Relaxed surfaces of ThI2Br2 (C2/m)

Miller indices refer to the conventional cell with roughly a = 11.8 Å, b = 9.8 Å, c = 7.9 Å, beta = 93.9°. A slab's termination, or an adsorbate's site, needn't be the most stable one. Unless it was free, the lattice is the bulk crystal's, which may come from another functional.

A (001) slab (8 Br, 8 I and 4 Th atoms), relaxed in r2SCAN+rVV10:
20
Lattice="7.5887 0 0 -1.3525 7.4671 0 0 0 27.6245" pbc="T T F"
Br 4.942 2.21 7.771
Br -0.574 6.817 8.473
I 1.096 2.989 8.905
I 3.491 5.856 8.905
Th 6.292 1.083 9.827
Th 0.888 5.596 10.713
I 3.695 0.809 11.652
I 6.098 3.687 11.652
Br -1.183 7.325 12.074
Br 2.313 4.406 12.683
Br 5.801 1.493 14.941
Br 0.355 6.041 15.55
I 2.015 2.212 15.973
I 4.419 5.09 15.973
Th 7.225 0.304 16.911
Th 1.821 4.817 17.797
I 4.623 0.043 18.719
I 7.018 2.91 18.719
Br -0.253 6.549 19.152
Br 3.171 3.689 19.853

A (001) slab (12 Br, 12 I and 6 Th atoms), relaxed in r2SCAN+rVV10 with the first 10 atoms held:
30
Lattice="7.5887 0 0 -1.3525 7.4671 0 0 0 34.8067" pbc="T T F"
Br 5.808 1.487 14.992
Br 0.351 6.044 15.598
I 2 2.219 15.997
I 4.409 5.104 15.997
Th 7.226 0.303 16.972
Th 1.827 4.812 17.835
I 4.643 0.011 18.81
I 7.053 2.897 18.81
Br -0.24 6.538 19.208
Br 3.244 3.628 19.815
Br 4.942 2.21 7.771
Br -0.574 6.817 8.473
I 1.096 2.989 8.905
I 3.491 5.856 8.905
Th 6.292 1.083 9.827
Th 0.888 5.596 10.713
I 3.695 0.809 11.652
I 6.098 3.687 11.652
Br -1.183 7.325 12.074
Br 2.313 4.406 12.683
Br 6.74 0.709 22.123
Br 1.294 5.257 22.732
I 2.954 1.428 23.155
I 5.357 4.306 23.155
Th -0.777 6.987 24.094
Th 2.76 4.033 24.979
I 0.368 2.127 25.901
I 4.209 6.726 25.901
Br 0.685 5.765 26.334
Br 4.11 2.905 27.036
